Relaxed structures from a DFT study of these cases:
- a Si dangling bond (backed by three N) with P in place of the Si near the interface of Si3N4 on the polar faces of GaN
- a Si dangling bond (backed by three N) near the interface of Si3N4 on the polar faces of GaN

They can include metastable forms and reference structures, such as a clean host or a free molecule. Learned potentials proposed many of the starting structures, and made any amorphous part.

A periodic cell (Ga75H20N146PSi49, charge +2), relaxed in HSE06:
291
Lattice="11.4786 0 0 -0.4415 11.4701 0 -0.2932 -0.2245 23.9293" pbc="T T T"
N 10.188 1.255 0.483
N 7.004 2.332 0.484
N 0.084 6.649 0.539
N 6.351 4.833 0.596
N 9.327 4.424 0.713
N 4.331 11.087 0.749
N 1.711 0.443 0.823
N 3.906 2.711 0.825
N 0.851 3.573 0.849
N 3.125 5.758 0.815
N 5.342 8.081 0.809
N 2.221 8.866 0.799
N 10.577 9.655 0.779
N 8.362 7.379 0.915
N 7.474 10.467 0.967
Ga 6.514 0.234 1.342
Ga 8.866 2.575 1.262
Ga 4.833 6.259 1.256
Ga 1.855 7.036 1.334
Ga 3.392 0.894 1.447
Ga 0.464 1.701 1.386
Ga 11.076 4.913 1.442
Ga 7.955 5.581 1.437
Ga 10.195 7.859 1.357
Ga 0.887 10.186 1.377
Ga 9.298 10.987 1.355
Ga 2.642 4.088 1.466
Ga 7.053 8.637 1.529
Ga 3.967 9.314 1.468
Ga 5.606 3.234 1.591
N 8.807 2.514 3.22
N 6.574 0.265 3.276
N 0.393 1.759 3.34
N 11.022 4.843 3.346
N 7.924 5.566 3.349
N 4.89 6.312 3.269
N 1.75 7.093 3.315
N 10.157 7.86 3.306
N 0.857 10.133 3.343
N 9.264 10.955 3.302
N 3.507 0.962 3.385
N 5.693 3.269 3.436
N 2.624 4.01 3.396
N 7.045 8.642 3.423
N 3.962 9.372 3.375
Ga 1.713 0.453 3.997
Ga 10.132 1.251 3.996
Ga 7.063 2.004 3.998
Ga 0.852 3.525 4.014
Ga 9.257 4.293 3.977
Ga 6.159 5.078 4.028
Ga 3.09 5.821 3.954
Ga 0.004 6.619 4.02
Ga 8.398 7.361 4.007
Ga 5.276 8.082 4.019
Ga 2.166 8.869 4.006
Ga 10.578 9.655 3.986
Ga 7.491 10.453 3.979
Ga 4.382 11.172 4.022
Ga 3.905 2.731 4.072
N 10.115 1.242 5.941
N 7.036 1.994 5.927
N 9.24 4.283 5.913
N 6.143 5.049 5.948
N 3.059 5.819 5.915
N 8.369 7.359 5.936
N 5.254 8.099 5.948
N 2.158 8.887 5.945
N 10.553 9.662 5.929
N 7.469 10.435 5.92
N 1.714 0.466 5.953
N 3.926 2.751 5.988
N 0.84 3.523 5.952
N -0.035 6.597 5.953
N 4.379 11.172 5.957
Ga 6.581 0.214 6.608
Ga 3.472 0.966 6.626
Ga 0.406 1.743 6.63
Ga 8.793 2.508 6.598
Ga 5.698 3.26 6.598
Ga 2.602 4.045 6.608
Ga 11.006 4.803 6.592
Ga 7.913 5.57 6.565
Ga 4.808 6.315 6.601
Ga 1.744 7.097 6.59
Ga 10.129 7.89 6.603
Ga 7.025 8.638 6.562
Ga 3.923 9.378 6.592
Ga 0.834 10.158 6.624
Ga 9.235 10.925 6.604
N 8.769 2.507 8.534
N 5.68 3.248 8.534
N 11 4.802 8.534
N 7.892 5.576 8.491
N 4.797 6.3 8.536
N 1.727 7.099 8.525
N 10.116 7.915 8.543
N 7.004 8.639 8.499
N 3.902 9.366 8.527
N 6.558 0.204 8.552
N 3.459 0.973 8.567
N 0.399 1.737 8.59
N 2.588 4.033 8.553
N 0.826 10.157 8.584
N 9.221 10.92 8.557
Ga 9.214 4.312 9.134
Ga -0.047 6.613 9.142
Ga 8.341 7.367 9.121
Ga 5.242 8.095 9.138
Ga 10.095 1.236 9.199
Ga 7.002 1.989 9.193
Ga 3.906 2.761 9.214
Ga 0.84 3.527 9.243
Ga 6.137 5.029 9.156
Ga 3.019 5.814 9.204
Ga 2.142 8.869 9.223
Ga 7.453 10.404 9.189
Ga 4.327 11.146 9.174
Ga 1.716 0.45 9.283
Ga 10.553 9.688 9.286
N 8.333 7.385 11.032
N 10.06 1.249 11.135
N 9.192 4.343 11.052
N 6.134 4.991 11.099
N 2.992 5.815 11.144
N -0.073 6.644 11.058
N 5.236 8.055 11.069
N 4.275 11.096 11.102
N 6.989 1.967 11.153
N 3.891 2.767 11.164
N 0.82 3.538 11.231
N 2.133 8.844 11.181
N 7.425 10.397 11.153
N 1.717 0.437 11.258
N 10.545 9.749 11.315
Ga 6.471 0.16 11.71
Ga 8.769 2.568 11.704
Ga 10.951 4.876 11.657
Ga 7.862 5.628 11.71
Ga 4.788 6.256 11.699
Ga 10.076 7.904 11.742
Ga 6.986 8.589 11.71
Ga 3.92 9.287 11.749
Ga 3.491 0.971 11.849
Ga 0.351 1.721 11.846
Ga 5.662 3.225 11.776
Ga 1.656 7.062 11.825
Ga 2.593 4.062 11.92
Ga 9.12 11.007 11.866
Ga 0.914 10.119 12.014
H 3.769 1.127 13.442
H 0.22 1.517 13.391
N 6.083 -0.007 13.537
N 8.93 2.946 13.561
N 10.766 5.201 13.589
N 8.051 5.763 13.623
N 4.982 6.091 13.592
N 9.949 7.818 13.64
N 6.943 8.265 13.597
N 1.346 7.15 13.745
N 4.009 8.682 13.737
N 2.914 4.276 13.801
N 8.999 0.002 13.942
N 5.547 3.126 13.864
H -0.043 4.542 14.01
N 1.501 9.843 13.984
H 6.512 3.377 14.102
Si 9.125 4.572 14.08
H 4.227 9.612 14.125
Si 8.356 7.399 14.153
Si 5.446 7.601 14.188
Si -0.27 6.837 14.276
Si 4.52 4.642 14.351
H 0.413 2.656 14.459
Si 2.325 8.363 14.478
H 9.29 10.979 14.499
Si 5.555 1.318 14.556
Si 6.93 11.166 14.614
Si 8.795 1.712 14.72
N 0.517 3.395 15.158
N 7.214 1.359 15.282
Si 2.143 3.903 15.271
Si 0.831 10.608 15.294
N 1.472 0.811 15.587
N 10.603 10.676 15.722
N 3.33 2.728 15.841
N 9.178 4.339 15.751
N 4.616 0.442 15.883
N 5.624 7.629 15.901
N 8.408 7.802 15.871
N 6.55 10.135 15.9
N 10.037 1.848 15.955
N 11.012 6.752 16.036
N 4.672 4.825 16.082
Si 10.578 3.465 16.16
N 2.731 8.072 16.16
Si -0.152 0.825 16.325
Si 2.998 1.177 16.312
H 8.988 5.114 16.369
N 1.916 5.249 16.409
Si 6.98 8.546 16.432
Si 9.714 7.521 16.944
Si 4.304 7.927 16.887
N 1.199 10.031 16.94
Si 5.228 10.825 16.867
H 6.368 2.019 17.016
Si 4.503 3.332 16.962
Si 3.42 5.389 17.206
Si 0.471 5.767 17.152
Si -0.456 10.201 17.331
N 4.193 9.577 17.509
N 11.058 4.154 17.631
Si 2.455 9.171 17.589
N 5.645 2.308 17.683
N 2.645 1.354 17.988
H 6.734 5.826 17.993
N 10.208 8.902 17.957
N 6.84 0.056 18.126
N 11.226 0.353 18.061
N 3.968 6.726 18.09
N 3.489 3.996 18.185
N 9.292 6.369 18.162
N 7.049 8.714 18.151
H 2.105 0.611 18.401
H 8.877 2.091 18.576
N 0.517 6.791 18.567
Si 7.345 10.301 18.859
Si 2.747 2.743 18.997
Si 7.837 5.855 18.963
Si 5.876 1.178 19.054
Si 10.152 3.927 19.081
N 2.075 8.859 19.328
N 9.447 2.181 19.431
Si 10.512 6.51 19.382
Si 10.341 0.613 19.541
N 8.476 4.353 19.479
N 8.942 10.63 19.578
Si 6.462 8.08 19.723
Si 10.087 9.27 19.664
Si 4.165 6.303 19.826
N 4.954 -0.101 19.918
Si 1.517 7.305 19.921
N 1.338 3.041 19.998
N 10.986 4.999 20.103
N 6.483 2.332 20.245
N 3.92 2.385 20.21
N 5.186 5.064 20.249
N 2.45 5.904 20.239
N 4.838 7.956 20.242
N 7.455 6.841 20.333
N 6.627 9.726 20.307
N 9.877 7.759 20.359
N 2.185 0.339 20.518
Si 7.903 3.125 20.474
Si 1.176 4.694 20.617
N -0.024 9.899 20.575
Si 1.73 10.072 20.571
Si 5.133 3.497 20.68
Si 3.826 0.781 20.779
Si 4.76 9.701 20.767
Si 1.191 1.617 21.065
H -0.386 10.662 21.15
N 11.041 0.92 21.197
Si 8.662 7.359 21.491
N 0.669 7.405 21.579
H 0.123 8.263 21.558
N 3.128 9.825 21.675
Si 7.261 10.066 21.884
N 8.428 0.276 22.174
N 7.668 3.681 22.244
N 0.825 4.858 22.337
N 9.546 5.979 22.379
N 8.197 8.736 22.357
N 5.538 10.12 22.383
N 4.099 0.854 22.47
N 1.815 2.339 22.537
N 4.987 3.313 22.465
H 7.651 0.764 22.623
Si 9.894 1.226 22.562
N 10.297 2.997 22.553
Si -0.141 6.248 22.643
Si 9.177 4.331 22.887
Si 4.043 10.75 22.912
Si 3.549 2.334 23.024
Si 0.525 3.372 23.061
P 6.357 3.436 23.306
H 5.098 7.98 23.725
H 1.976 8.643 23.707
H 10.196 9.411 23.691
H 8.023 7.315 23.835
H 7.156 10.05 23.909

A periodic cell (Ga75H20N146PSi49, charge +1, net moment 1 μB), relaxed in HSE06:
291
Lattice="11.4786 0 0 -0.4415 11.4701 0 -0.2932 -0.2245 23.9293" pbc="T T T"
H 7.263 10.294 0.016
N 10.161 1.232 0.446
N 0.022 6.626 0.532
N 9.182 4.399 0.687
N 6.152 4.959 0.68
N 1.687 0.432 0.842
N 6.998 1.959 0.794
N 3.837 2.714 0.838
N 0.761 3.564 0.831
N 3.051 5.766 0.847
N 2.168 8.853 0.826
N 10.541 9.636 0.784
N 4.306 11.085 0.774
N 8.306 7.362 0.916
N 5.271 8.072 0.872
N 7.423 10.4 1.004
Ga 8.743 2.486 1.265
Ga 9.236 10.969 1.324
Ga 6.535 0.261 1.447
Ga 0.404 1.676 1.365
Ga 5.682 3.122 1.424
Ga 10.958 4.875 1.421
Ga 4.725 6.282 1.402
Ga 1.777 7.027 1.357
Ga 10.138 7.845 1.354
Ga 0.843 10.182 1.39
Ga 3.371 0.887 1.463
Ga 2.575 4.083 1.472
Ga 7.876 5.576 1.454
Ga 3.916 9.335 1.488
Ga 7.001 8.617 1.56
N 0.356 1.74 3.335
N 8.796 2.502 3.268
N 10.966 4.831 3.335
N 1.693 7.084 3.339
N 10.107 7.843 3.309
N 9.221 10.936 3.298
N 6.534 0.195 3.395
N 3.477 0.945 3.403
N 5.655 3.261 3.358
N 2.569 4 3.404
N 7.869 5.547 3.361
N 4.82 6.31 3.357
N 3.912 9.359 3.403
N 0.816 10.121 3.359
N 7.003 8.61 3.458
Ga 1.682 0.447 3.993
Ga 10.094 1.233 3.997
Ga 7.015 1.99 3.966
Ga 3.897 2.731 4.032
Ga 0.801 3.506 4.003
Ga 9.21 4.265 3.982
Ga 6.102 5.029 4.02
Ga 3.023 5.804 3.983
Ga -0.05 6.6 4.018
Ga 8.352 7.335 4.018
Ga 2.122 8.858 4.02
Ga 10.533 9.645 3.98
Ga 7.458 10.426 4.011
Ga 5.231 8.08 4.055
Ga 4.346 11.152 4.058
N 7.006 1.985 5.928
N 9.213 4.274 5.927
N 3.024 5.803 5.94
N 10.529 9.645 5.935
N 1.688 0.455 5.959
N 10.093 1.222 5.955
N 3.903 2.741 5.974
N 0.809 3.509 5.952
N 6.115 5.03 5.953
N -0.065 6.58 5.959
N 8.343 7.34 5.953
N 5.227 8.09 5.984
N 2.131 8.871 5.964
N 7.454 10.411 5.957
N 4.344 11.155 5.996
Ga 6.56 0.205 6.602
Ga 3.447 0.961 6.624
Ga 0.38 1.729 6.627
Ga 8.763 2.491 6.588
Ga 5.673 3.241 6.595
Ga 2.577 4.022 6.601
Ga 10.979 4.787 6.593
Ga 7.884 5.55 6.567
Ga 4.784 6.297 6.603
Ga 1.713 7.083 6.595
Ga 10.104 7.875 6.603
Ga 7.004 8.621 6.578
Ga 3.895 9.367 6.612
Ga 0.81 10.148 6.622
Ga 9.216 10.908 6.613
N 8.759 2.495 8.537
N 5.668 3.235 8.542
N 10.992 4.788 8.541
N 7.88 5.562 8.5
N 4.789 6.285 8.545
N 1.718 7.085 8.534
N 10.109 7.901 8.549
N 6.997 8.624 8.519
N 3.893 9.353 8.549
N 6.549 0.192 8.56
N 3.448 0.964 8.576
N 0.39 1.726 8.595
N 2.578 4.017 8.556
N 0.817 10.145 8.59
N 9.215 10.907 8.571
Ga 9.205 4.298 9.131
Ga -0.054 6.598 9.14
Ga 8.335 7.352 9.123
Ga 5.235 8.079 9.143
Ga 10.087 1.226 9.196
Ga 6.994 1.977 9.19
Ga 3.897 2.748 9.217
Ga 0.834 3.513 9.241
Ga 6.128 5.015 9.16
Ga 3.014 5.798 9.202
Ga 2.134 8.856 9.222
Ga 7.444 10.394 9.19
Ga 4.32 11.138 9.178
Ga 1.708 0.44 9.282
Ga 10.547 9.676 9.284
N 8.344 7.374 11.037
N 10.065 1.242 11.135
N 9.2 4.337 11.054
N 6.142 4.981 11.109
N 3.006 5.8 11.148
N -0.059 6.632 11.059
N 5.247 8.041 11.079
N 4.281 11.088 11.113
N 6.993 1.959 11.157
N 3.897 2.755 11.172
N 0.83 3.528 11.236
N 2.145 8.83 11.18
N 7.43 10.391 11.159
N 1.719 0.425 11.262
N 10.554 9.739 11.316
Ga 6.477 0.154 11.717
Ga 8.775 2.561 11.7
Ga 10.962 4.865 11.653
Ga 7.873 5.619 11.716
Ga 4.799 6.246 11.709
Ga 10.091 7.894 11.733
Ga 6.999 8.582 11.706
Ga 3.931 9.276 11.747
Ga 0.355 1.711 11.847
Ga 5.667 3.214 11.775
Ga 1.675 7.05 11.818
Ga 3.493 0.96 11.86
Ga 2.606 4.051 11.925
Ga 9.129 10.998 11.86
Ga 0.929 10.103 12.006
H 3.759 1.115 13.447
H 0.217 1.521 13.392
N 6.108 0.004 13.552
N 8.947 2.946 13.553
N 10.798 5.194 13.589
N 8.085 5.768 13.631
N 5.016 6.087 13.606
N 9.994 7.811 13.631
N 6.981 8.27 13.597
N 1.398 7.129 13.742
N 4.056 8.669 13.744
N 2.949 4.269 13.807
N 9.025 -0.003 13.942
N 5.575 3.123 13.876
H -0.013 4.532 14.009
N 1.566 9.815 13.965
H 6.545 3.376 14.094
Si 9.156 4.568 14.077
Si 8.399 7.408 14.147
H 4.266 9.603 14.123
Si 5.493 7.597 14.193
Si -0.221 6.832 14.263
Si 4.553 4.637 14.363
H 0.454 2.657 14.467
Si 2.381 8.337 14.481
H 9.322 10.972 14.489
Si 5.605 1.331 14.579
Si 6.961 11.177 14.622
Si 8.839 1.713 14.716
N 0.557 3.395 15.166
N 7.258 1.37 15.29
Si 2.178 3.906 15.278
Si 0.902 10.599 15.26
N 1.528 0.805 15.528
N 9.207 4.324 15.745
N 10.679 10.649 15.685
N 4.661 0.463 15.909
N 10.1 1.836 15.917
N 3.367 2.739 15.863
N 5.692 7.64 15.907
N 8.468 7.852 15.856
N 6.588 10.167 15.926
N -0.388 6.783 16.016
N 4.704 4.826 16.098
Si 10.614 3.46 16.173
N 2.805 8.041 16.175
Si -0.096 0.806 16.286
Si 3.029 1.176 16.293
H 9.05 5.117 16.351
N 1.951 5.244 16.42
Si 7.036 8.58 16.433
Si 9.808 7.584 16.892
Si 4.377 7.927 16.898
N 1.292 10.03 16.903
Si 5.272 10.858 16.909
H 6.407 2.036 17.047
Si 4.536 3.335 16.988
Si 3.448 5.388 17.211
Si 0.491 5.749 17.155
Si -0.359 10.199 17.302
N 4.25 9.574 17.533
N 11.062 4.215 17.617
Si 2.513 9.161 17.598
N 5.698 2.348 17.718
H 6.805 6.042 17.842
N 10.306 8.913 17.94
N -0.141 0.315 18.011
N 2.619 1.354 17.95
N 9.399 6.435 18.088
N 4.063 6.699 18.105
N 6.863 0.11 18.166
N 3.516 4 18.224
N 7.087 8.758 18.152
H 2.068 0.614 18.355
H 8.774 2.135 18.606
N 0.6 6.743 18.593
Si 7.93 6.004 18.79
Si 2.662 2.738 18.949
Si 7.378 10.351 18.872
Si 5.939 1.264 19.131
N 9.643 2.208 19.126
Si 10.067 3.887 19.053
N 2.109 8.844 19.337
Si 10.366 0.685 19.42
N 8.354 4.44 19.356
Si 10.562 6.517 19.373
N 8.979 10.67 19.506
Si 10.111 9.297 19.637
Si 6.495 8.125 19.714
Si 4.258 6.299 19.821
N 4.987 -0.031 19.95
Si 1.594 7.267 19.939
N 1.265 3.033 19.952
N 10.916 4.984 20.082
N 3.738 2.34 20.213
N 5.416 4.926 20.206
N 6.381 2.499 20.343
N 2.558 5.864 20.278
N 7.486 6.853 20.25
N 9.888 7.774 20.32
N 4.89 7.931 20.277
N 6.635 9.756 20.31
Si 7.083 4.069 20.402
N 2.14 0.321 20.509
Si 1.108 4.66 20.605
N -0.025 9.887 20.591
Si 1.717 10.065 20.57
Si 4.896 3.37 20.73
Si 3.77 0.741 20.805
Si 4.786 9.753 20.793
Si 1.129 1.606 21.043
N 10.991 0.939 21.144
H -0.384 10.697 21.11
Si 8.681 7.372 21.462
H 0.146 8.226 21.506
N 0.684 7.361 21.553
N 3.148 9.904 21.656
Si 7.261 10.089 21.908
N 8.37 0.273 22.158
N 7.32 4.278 22.208
N 0.763 4.828 22.317
N 8.185 8.732 22.322
N 9.522 6.011 22.359
N 5.534 10.15 22.394
H 7.577 0.798 22.54
N 4.088 0.939 22.48
Si 9.808 1.247 22.508
N 1.685 2.316 22.53
N 10.112 3.029 22.526
N 4.622 3.598 22.45
Si -0.179 6.232 22.639
Si 8.985 4.39 22.859
Si 0.377 3.355 23.043
P 5.822 4.619 22.954
Si 4.06 10.823 22.955
Si 3.408 2.372 23.059
H 1.927 8.632 23.736
H 10.178 9.398 23.695
H 7.968 7.309 23.838
H 5.017 7.928 23.785

A periodic cell (Ga75H20N146PSi49), relaxed in HSE06:
291
Lattice="11.4786 0 0 -0.4415 11.4701 0 -0.2932 -0.2245 23.9293" pbc="T T T"
H 7.245 10.288 0.021
N 10.163 1.227 0.444
N 0.023 6.625 0.537
N 9.178 4.398 0.686
N 6.124 4.954 0.712
N 7.002 1.943 0.812
N 3.84 2.711 0.84
N 0.76 3.562 0.834
N 2.163 8.851 0.832
N 10.536 9.63 0.788
N 4.304 11.081 0.775
N 1.685 0.428 0.854
N 3.05 5.768 0.877
N 8.301 7.35 0.922
N 5.265 8.068 0.887
N 7.418 10.391 1.008
Ga 8.74 2.49 1.25
Ga 10.13 7.834 1.349
Ga 9.23 10.966 1.317
Ga 3.375 0.895 1.449
Ga 0.403 1.676 1.358
Ga 5.7 3.155 1.382
Ga 10.947 4.87 1.413
Ga 7.838 5.555 1.44
Ga 4.745 6.258 1.406
Ga 1.775 7.024 1.362
Ga 0.839 10.177 1.391
Ga 6.531 0.256 1.451
Ga 2.579 4.076 1.467
Ga 3.916 9.329 1.485
Ga 6.996 8.605 1.557
N 0.353 1.737 3.336
N 8.797 2.499 3.269
N 10.964 4.827 3.334
N 1.688 7.083 3.349
N 10.102 7.84 3.311
N 9.218 10.932 3.298
N 6.532 0.186 3.403
N 3.475 0.941 3.401
N 5.654 3.255 3.353
N 2.567 3.994 3.408
N 7.867 5.542 3.363
N 4.815 6.308 3.376
N 3.908 9.356 3.406
N 0.812 10.117 3.363
N 7 8.605 3.461
Ga 7.01 1.99 3.95
Ga 1.681 0.446 3.983
Ga 10.09 1.231 3.991
Ga 3.903 2.728 4.021
Ga 0.799 3.504 3.996
Ga 9.206 4.263 3.974
Ga 6.099 5.019 4.014
Ga 3.022 5.8 3.976
Ga -0.055 6.595 4.014
Ga 8.347 7.326 4.011
Ga 2.12 8.855 4.018
Ga 10.528 9.641 3.975
Ga 7.455 10.42 4.007
Ga 5.227 8.075 4.053
Ga 4.342 11.149 4.053
N 7.005 1.981 5.925
N 9.212 4.27 5.928
N 3.021 5.8 5.942
N 10.526 9.641 5.935
N 1.686 0.452 5.958
N 10.091 1.218 5.955
N 3.902 2.737 5.973
N 0.807 3.506 5.952
N 6.113 5.026 5.956
N -0.068 6.577 5.96
N 8.341 7.337 5.953
N 5.225 8.088 5.988
N 2.129 8.869 5.967
N 7.453 10.407 5.959
N 4.341 11.152 5.997
Ga 6.559 0.203 6.595
Ga 3.445 0.96 6.618
Ga 0.378 1.726 6.62
Ga 8.76 2.488 6.581
Ga 5.672 3.237 6.588
Ga 2.576 4.018 6.595
Ga 10.977 4.783 6.588
Ga 7.882 5.546 6.562
Ga 4.782 6.293 6.597
Ga 1.711 7.079 6.591
Ga 10.101 7.871 6.599
Ga 7.002 8.618 6.575
Ga 3.893 9.364 6.61
Ga 0.808 10.145 6.616
Ga 9.214 10.906 6.609
N 8.758 2.493 8.535
N 5.666 3.232 8.541
N 10.991 4.786 8.541
N 7.878 5.56 8.5
N 4.787 6.283 8.544
N 1.716 7.083 8.534
N 10.107 7.899 8.549
N 6.995 8.622 8.52
N 6.548 0.19 8.558
N 3.446 0.961 8.574
N 0.388 1.724 8.594
N 2.577 4.015 8.554
N 3.892 9.351 8.55
N 0.815 10.142 8.588
N 9.213 10.904 8.571
Ga 9.204 4.296 9.127
Ga -0.055 6.596 9.138
Ga 8.333 7.349 9.12
Ga 5.233 8.076 9.14
Ga 10.085 1.224 9.192
Ga 6.992 1.975 9.186
Ga 3.896 2.746 9.214
Ga 0.833 3.511 9.237
Ga 6.127 5.012 9.157
Ga 3.013 5.795 9.199
Ga 2.133 8.854 9.22
Ga 7.442 10.393 9.188
Ga 4.319 11.136 9.175
Ga 1.706 0.437 9.278
Ga 10.545 9.674 9.282
N 8.344 7.372 11.036
N 10.064 1.24 11.133
N 9.2 4.336 11.052
N 6.142 4.979 11.109
N 3.005 5.799 11.146
N -0.06 6.631 11.058
N 5.246 8.04 11.078
N 4.281 11.086 11.112
N 6.993 1.958 11.155
N 3.896 2.753 11.17
N 0.83 3.526 11.235
N 2.145 8.829 11.178
N 7.428 10.39 11.16
N 1.717 0.422 11.257
N 10.553 9.737 11.316
Ga 6.476 0.155 11.719
Ga 8.774 2.561 11.698
Ga 10.962 4.863 11.653
Ga 7.872 5.618 11.716
Ga 4.798 6.245 11.709
Ga 10.09 7.891 11.733
Ga 6.998 8.581 11.705
Ga 3.931 9.275 11.747
Ga 0.355 1.709 11.843
Ga 5.666 3.212 11.774
Ga 1.674 7.049 11.818
Ga 3.489 0.957 11.86
Ga 2.606 4.049 11.924
Ga 9.128 10.997 11.861
Ga 0.929 10.101 12.006
H 3.736 1.106 13.443
H 0.221 1.518 13.388
N 6.109 0.014 13.554
N 8.95 2.947 13.55
N 10.799 5.194 13.587
N 8.087 5.767 13.631
N 5.017 6.089 13.605
N 9.993 7.809 13.63
N 6.981 8.269 13.595
N 1.397 7.131 13.741
N 4.057 8.671 13.742
N 2.949 4.273 13.804
N 9.028 -0.002 13.941
N 5.576 3.125 13.876
H -0.013 4.532 14.01
N 1.566 9.815 13.963
H 6.546 3.379 14.092
Si 9.158 4.568 14.079
H 4.265 9.604 14.125
Si 8.399 7.408 14.151
Si 5.494 7.599 14.195
Si -0.221 6.832 14.266
Si 4.552 4.639 14.365
H 0.458 2.655 14.47
Si 2.381 8.336 14.483
H 9.324 10.973 14.49
Si 5.613 1.337 14.591
Si 6.963 11.181 14.625
Si 8.846 1.715 14.717
N 0.559 3.398 15.164
N 7.266 1.374 15.291
Si 2.18 3.91 15.278
Si 0.904 10.599 15.261
N 1.532 0.805 15.525
N 9.21 4.322 15.745
N 10.681 10.65 15.682
N 4.665 0.468 15.91
N 10.109 1.836 15.911
N 3.371 2.742 15.856
N 5.693 7.645 15.906
N 8.468 7.853 15.857
N 6.59 10.172 15.927
N -0.391 6.783 16.015
N 4.702 4.831 16.095
Si 10.618 3.46 16.177
N 2.807 8.042 16.173
Si -0.091 0.806 16.289
Si 3.031 1.181 16.293
H 9.046 5.108 16.357
N 1.95 5.253 16.411
Si 7.037 8.585 16.438
Si 9.805 7.581 16.899
Si 4.379 7.927 16.903
N 1.293 10.025 16.899
Si 5.276 10.865 16.92
Si 4.535 3.341 16.992
H 6.412 2.046 17.064
Si 3.445 5.394 17.212
Si 0.492 5.75 17.158
Si -0.359 10.198 17.302
N 4.249 9.578 17.526
N 11.067 4.215 17.618
Si 2.515 9.161 17.601
N 5.691 2.353 17.722
H 6.814 6.045 17.845
N 2.615 1.359 17.945
N 10.304 8.914 17.938
N -0.136 0.315 18.008
N 9.4 6.432 18.092
N 4.063 6.701 18.106
N 6.855 0.119 18.172
N 3.504 4.004 18.212
N 7.086 8.768 18.152
H 2.073 0.616 18.358
N 0.603 6.75 18.589
H 8.74 2.146 18.694
Si 7.931 5.992 18.802
Si 7.376 10.36 18.876
Si 2.679 2.737 18.956
N 9.657 2.21 19.125
Si 10.066 3.892 19.059
Si 5.924 1.278 19.151
N 2.113 8.846 19.335
Si 10.373 0.686 19.424
N 8.361 4.431 19.357
Si 10.568 6.517 19.377
N 8.984 10.674 19.499
Si 10.112 9.298 19.639
Si 6.502 8.127 19.717
Si 4.279 6.282 19.831
Si 1.602 7.266 19.939
N 4.986 -0.047 19.953
N 1.29 3.033 19.963
N 10.933 4.984 20.079
N 3.79 2.324 20.178
N 5.426 4.908 20.176
N 7.496 6.862 20.248
N 2.564 5.863 20.273
N 9.894 7.776 20.32
N 4.896 7.932 20.269
N 6.643 9.757 20.313
N 6.401 2.486 20.362
N 2.148 0.323 20.508
Si 7.111 4.058 20.454
Si 1.125 4.66 20.614
N -0.02 9.891 20.585
Si 1.725 10.068 20.573
Si 3.78 0.742 20.808
Si 4.912 3.372 20.774
Si 4.789 9.747 20.798
N 11 0.936 21.143
Si 1.14 1.607 21.055
H -0.378 10.702 21.103
Si 8.687 7.372 21.469
H 0.149 8.222 21.501
N 0.691 7.361 21.551
N 3.149 9.896 21.663
Si 7.267 10.095 21.912
N 8.374 0.28 22.149
N 7.332 4.297 22.198
N 0.77 4.829 22.322
N 8.201 8.744 22.321
N 9.533 6.02 22.361
N 5.537 10.153 22.396
H 7.573 0.822 22.486
N 4.084 0.941 22.483
Si 9.811 1.256 22.505
N 1.69 2.314 22.537
N 10.118 3.03 22.527
N 4.588 3.635 22.451
Si -0.178 6.23 22.64
Si 8.95 4.389 22.842
P 5.714 4.898 22.91
Si 0.38 3.352 23.041
Si 4.061 10.829 22.955
Si 3.445 2.411 23.051
H 1.923 8.627 23.741
H 10.171 9.39 23.699
H 7.956 7.287 23.843
H 5.016 7.884 23.798
